Relaxed point defects in Sr10MnRu4O20 (I4/m)

Each is one defect in a periodic cell, named by the atoms that it adds and removes. Nearby atoms may have rearranged, and its site needn't be the most stable one. Unless it was free, the lattice is the bulk crystal's, which may come from another functional.

One O vacancy (Mn2O39Ru8Sr20, net moment 26 μB), relaxed in r2SCAN:
69
Lattice="-8.7572 0 0 0 -8.7572 0 0 0 12.5269" pbc="T T T"
O -4.475 -8.724 0
O -1.786 -7.905 0
O -7.755 -7.107 0
Ru -3.493 -6.991 0
O -5.178 -6.03 0
Ru -6.985 -5.278 0
O -2.603 -5.258 0
O -0.02 -4.518 0
Ru -1.709 -3.534 0
O -6.247 -3.446 0
O -3.361 -2.634 0
O -0.713 -1.793 0
Ru -5.449 -1.665 0
Mn -8.675 -0.047 0
Sr -6.092 -7.817 1.847
Sr -0.85 -6.201 1.797
Sr -4.345 -4.354 1.817
Sr -2.584 -0.878 1.767
Sr -7.94 -2.697 1.855
O -8.628 -0.06 1.926
O -3.489 -7.012 2.041
O -6.969 -5.263 2.029
O -1.728 -3.505 2.04
O -5.394 -1.716 1.966
O -6.13 -7.881 4.25
O -0.855 -6.177 4.234
O -7.862 -2.627 4.247
O -2.603 -0.894 4.218
O -4.363 -4.368 4.32
Sr -8.732 -0.023 4.423
Sr -3.476 -6.996 4.465
Sr -6.967 -5.257 4.471
Sr -1.768 -3.516 4.468
Sr -5.25 -1.771 4.462
Ru -6.105 -7.887 6.263
O -1.724 -7.895 6.263
O -7.856 -7.024 6.263
O -5.238 -6.166 6.263
Ru -0.856 -6.142 6.263
O -2.576 -5.271 6.263
O -8.743 -4.391 6.263
Mn -4.364 -4.38 6.263
O -6.147 -3.502 6.263
Ru -7.872 -2.646 6.263
O -3.493 -2.598 6.263
O -0.869 -1.759 6.263
O -6.996 -0.893 6.263
Ru -2.619 -0.885 6.263
O -4.367 -0.01 6.263
Sr -3.476 -6.996 8.062
Sr -6.967 -5.257 8.056
Sr -1.768 -3.516 8.059
Sr -5.25 -1.771 8.065
Sr -8.732 -0.023 8.104
O -4.363 -4.368 8.207
O -6.13 -7.881 8.277
O -0.855 -6.177 8.293
O -7.862 -2.627 8.28
O -2.603 -0.894 8.308
O -3.489 -7.012 10.486
O -6.969 -5.263 10.498
O -1.728 -3.505 10.487
O -5.394 -1.716 10.561
O -8.628 -0.06 10.601
Sr -6.092 -7.817 10.679
Sr -0.85 -6.201 10.73
Sr -4.345 -4.354 10.71
Sr -7.94 -2.697 10.672
Sr -2.584 -0.878 10.76
